Relaxed structures: P63/mmc Sr(0001) on Fm-3m K2SiF6(111)

7 cells of Sr(0001) on 4 of K2SiF6(111), with [1-540] along [10-1]; the film is strained by −1.2% and −1.2% in the plane and +0.2% along its normal. The learned potential PET-MAD placed the film on the substrate, for up to three pairs of terminations. DFT then relaxed up to 6 Å on each side of the interface, with the rest of the substrate held and the rest of the film rigid, and the same atoms of each slab alone.

The interface (F96K32Si16Sr28), relaxed in r2SCAN+rVV10:
172
Lattice="11.179 0 0 -5.5895 9.6813 0 0 0 43.2" pbc="T T F"
K -0.003 3.221 6.965
K 5.587 3.221 6.965
K -2.798 8.062 6.965
K 2.792 8.062 6.965
F 1.201 0.691 7.069
F 4.378 0.693 7.07
F 6.791 0.691 7.069
F 9.968 0.693 7.07
F 2.79 3.443 7.069
F 8.379 3.443 7.069
F -1.593 5.531 7.069
F 1.584 5.533 7.07
F 3.996 5.531 7.069
F 7.173 5.533 7.07
F -0.005 8.284 7.069
F 5.584 8.284 7.069
Si 2.791 4.837 8.025
Si 8.38 4.837 8.025
Si -0.004 9.677 8.025
Si 5.585 9.677 8.025
F -0.004 1.377 9.018
F 5.586 1.377 9.018
F -1.604 4.145 9.019
F 1.594 4.147 9.019
F 3.986 4.145 9.019
F 7.184 4.147 9.019
F -2.798 6.218 9.018
F 2.791 6.218 9.018
F -4.398 8.986 9.019
F -1.2 8.987 9.019
F 1.191 8.986 9.019
F 4.389 8.987 9.019
K 2.792 1.609 9.233
K 8.382 1.609 9.233
K -0.002 6.449 9.233
K 5.587 6.449 9.233
K 0 0 11.526
K 5.589 0 11.526
K -2.795 4.841 11.526
K 2.795 4.841 11.526
F 2.795 0.226 11.687
F 8.384 0.226 11.687
F 1.593 2.307 11.687
F 3.996 2.307 11.687
F 7.183 2.307 11.687
F 9.586 2.307 11.687
F 0 5.067 11.687
F 5.59 5.067 11.687
F -1.201 7.148 11.687
F 1.201 7.148 11.687
F 4.388 7.148 11.687
F 6.791 7.148 11.687
Si 2.795 1.614 12.667
Si 8.384 1.614 12.667
Si 0 6.454 12.667
Si 5.59 6.454 12.667
F 1.593 0.92 13.648
F 3.996 0.92 13.648
F 7.183 0.92 13.648
F 9.586 0.92 13.648
F 2.795 3.001 13.648
F 8.384 3.001 13.648
F -1.201 5.761 13.648
F 1.201 5.761 13.648
F 4.388 5.761 13.648
F 6.791 5.761 13.648
F 0 7.841 13.648
F 5.59 7.841 13.648
K 0 3.227 13.808
K 5.59 3.227 13.808
K -2.795 8.068 13.808
K 2.795 8.068 13.808
K 2.795 1.614 16.09
K 8.384 1.614 16.09
K 0 6.454 16.09
K 5.59 6.454 16.09
F 0 1.84 16.25
F 5.59 1.84 16.25
F -1.201 3.921 16.25
F 1.201 3.921 16.25
F 4.388 3.921 16.25
F 6.791 3.921 16.25
F -2.795 6.681 16.25
F 2.795 6.681 16.25
F -3.996 8.761 16.25
F -1.593 8.761 16.25
F 1.593 8.761 16.25
F 3.996 8.761 16.25
Si 0 3.227 17.231
Si 5.59 3.227 17.231
Si -2.795 8.068 17.231
Si 2.795 8.068 17.231
F -1.201 2.534 18.212
F 1.201 2.534 18.212
F 4.388 2.534 18.212
F 6.791 2.534 18.212
F 0 4.614 18.212
F 5.59 4.614 18.212
F -3.996 7.374 18.212
F -1.593 7.374 18.212
F 1.593 7.374 18.212
F 3.996 7.374 18.212
F -2.795 9.455 18.212
F 2.795 9.455 18.212
K 0 0 18.372
K 5.589 0 18.372
K -2.795 4.841 18.372
K 2.795 4.841 18.372
K 0.007 3.221 20.645
K 5.596 3.24 20.645
K 2.788 8.071 20.645
K -2.793 8.071 20.654
F 1.21 0.655 20.824
F 4.378 0.7 20.823
F 6.771 0.699 20.784
F 9.991 0.675 20.789
F 2.816 3.466 20.839
F 8.4 3.479 20.785
F 1.59 5.513 20.84
F -1.584 5.551 20.826
F 3.976 5.552 20.838
F 7.216 5.565 20.827
F -0.036 8.313 20.822
F 5.596 8.284 20.829
Si 5.592 0.022 21.806
Si -2.777 4.837 21.809
Si 2.795 4.844 21.842
Si 5.579 9.674 21.81
F -0.008 1.402 22.733
F 5.605 1.42 22.747
F -1.571 4.126 22.747
F 7.184 4.133 22.733
F 1.219 8.997 22.73
K 2.783 1.623 22.785
K 8.386 1.618 22.845
F 1.6 4.122 22.794
F 4.02 4.169 22.789
F -2.764 6.206 22.817
F 2.769 6.242 22.79
K 5.594 6.437 22.79
K 0.015 6.473 22.784
F -4.419 8.977 22.813
F -1.192 9.03 22.809
F 4.363 8.988 22.754
Sr 4.527 0.082 26.035
Sr -2.204 5.73 26.026
Sr 6.031 8.745 26.034
Sr 1.071 3.183 26.219
Sr 2.193 7.169 26.24
Sr 5.109 4.198 26.272
Sr 8.374 1.621 26.796
Sr 2.019 0.737 29.484
Sr 6.79 6.245 29.509
Sr -0.371 7.616 29.508
Sr 2.809 4.863 29.721
Sr 5.944 2.081 29.799
Sr -1.17 3.535 29.774
Sr 3.657 8.966 29.784
Sr 4.399 0.226 33.196
Sr 8.392 1.609 33.196
Sr 1.206 2.992 33.196
Sr 5.198 4.375 33.196
Sr -1.988 5.758 33.196
Sr 2.004 7.141 33.196
Sr 5.997 8.524 33.196
Sr 2.009 0.686 36.657
Sr 6.002 2.069 36.657
Sr -1.185 3.452 36.657
Sr 2.808 4.835 36.657
Sr 6.8 6.218 36.657
Sr -0.387 7.601 36.657
Sr 3.606 8.984 36.657

The strained slab of P63/mmc Sr(0001) alone (Sr28), relaxed in r2SCAN+rVV10:
28
Lattice="11.179 0 0 -5.5895 9.6813 0 0 0 24" pbc="T T F"
Sr 4.39 0.258 6.778
Sr 8.382 1.641 6.778
Sr 1.196 3.024 6.778
Sr 5.188 4.407 6.778
Sr -1.998 5.79 6.778
Sr 1.994 7.174 6.778
Sr 5.987 8.557 6.778
Sr 1.987 0.704 10.239
Sr 5.979 2.087 10.239
Sr -1.207 3.47 10.239
Sr 2.785 4.853 10.239
Sr 6.778 6.236 10.239
Sr -0.409 7.619 10.239
Sr 3.584 9.002 10.239
Sr 4.38 0.254 13.761
Sr 8.373 1.637 13.761
Sr 1.186 3.02 13.761
Sr 5.179 4.403 13.761
Sr -2.008 5.786 13.761
Sr 1.985 7.169 13.761
Sr 5.977 8.553 13.761
Sr 1.99 0.715 17.222
Sr 5.982 2.098 17.222
Sr -1.204 3.481 17.222
Sr 2.788 4.864 17.222
Sr 6.781 6.247 17.222
Sr -0.406 7.63 17.222
Sr 3.587 9.013 17.222
